Relaxed surfaces of Y4Al4O11 (P1)

Miller indices refer to the conventional cell with roughly a = 5.2 Å, b = 5.3 Å, c = 7.4 Å, alpha = 89.9°, beta = 89.9°, gamma = 89.8°. A slab's termination, or an adsorbate's site, needn't be the most stable one. Unless it was free, the lattice is the bulk crystal's, which may come from another functional.

A (010) slab (8 Al, 22 O and 8 Y atoms), relaxed in r2SCAN with the first 15 atoms held:
38
Lattice="5.1829 0 0 -0.0106 7.3754 0 0 0 25.4701" pbc="T T F"
Y 0.007 7.37 11.137
O 3.075 3.669 11.307
Al 2.665 1.831 11.398
Al 2.66 5.514 11.405
O 2.22 7.37 11.529
Y 0.129 3.682 11.677
O 4.175 1.517 12.511
O 4.179 5.846 12.508
O 1.587 5.181 12.959
Y 2.72 7.354 13.79
O 4.823 3.677 13.956
Al 0.08 1.835 14.053
Al 0.071 5.517 14.064
O 0.503 7.367 14.168
Y 2.59 3.651 14.323
O 1.729 5.361 7.848
Y 2.536 7.297 8.464
O 4.806 3.724 8.648
Al 0.134 1.917 8.772
O 0.377 7.327 8.845
Al 0.21 5.435 8.86
Y 2.624 3.689 8.968
O 3.717 1.519 9.762
O 3.736 5.851 9.798
O 1.134 2.138 10.342
O 1.138 5.213 10.396
O 3.721 1.545 15.066
O 3.73 5.819 15.081
O 1.172 2.134 15.674
O 1.168 5.214 15.674
Al 2.808 1.743 16.619
Al 2.803 5.598 16.615
Y 0.052 7.359 16.552
O 2.904 3.67 16.686
O 2.251 7.36 16.876
Y 5.126 3.674 16.99
O 4.325 1.708 17.619
O 4.316 5.635 17.626

A (001) slab (8 Al, 22 O and 8 Y atoms), relaxed in r2SCAN with the first 13 atoms held:
38
Lattice="5.1829 0 0 0.0148 5.309 0 0 0 28.5529" pbc="T T F"
Al 2.667 0.279 11.666
Al 0.077 2.938 11.662
O 1.593 1.833 11.998
O 1.166 4.484 11.979
O 3.081 0.182 13.512
Y 0.135 0.552 13.499
O 4.829 2.831 13.502
Y 2.596 3.198 13.528
O 1.166 4.49 15.025
Al 2.672 0.275 15.349
Al 0.087 2.93 15.344
O 4.181 1.388 15.663
O 3.753 4.037 15.67
O 1.267 4.344 7.772
Al 0.065 2.963 8.039
Al 2.664 0.098 8.066
O 4 1.482 8.21
O 3.883 4.119 8.338
Y 0.025 0.079 9.736
O 2.239 0.411 9.834
Y 2.736 2.706 9.787
O 0.493 2.952 9.841
O 3.744 4.033 11.336
O 4.184 1.371 11.35
Y 0.025 0.012 17.161
O 2.233 0.405 17.206
Y 2.736 2.659 17.175
O 0.524 3.06 17.208
O 4.223 1.365 18.7
O 3.734 4.028 18.704
Al 0.093 2.955 19.05
Al 2.672 0.3 19.053
O 1.638 1.875 19.407
O 1.14 4.529 19.407
Y 0.048 0.612 20.839
Y 2.717 3.269 20.84
O 3.131 0.132 20.879
O 4.815 2.783 20.875
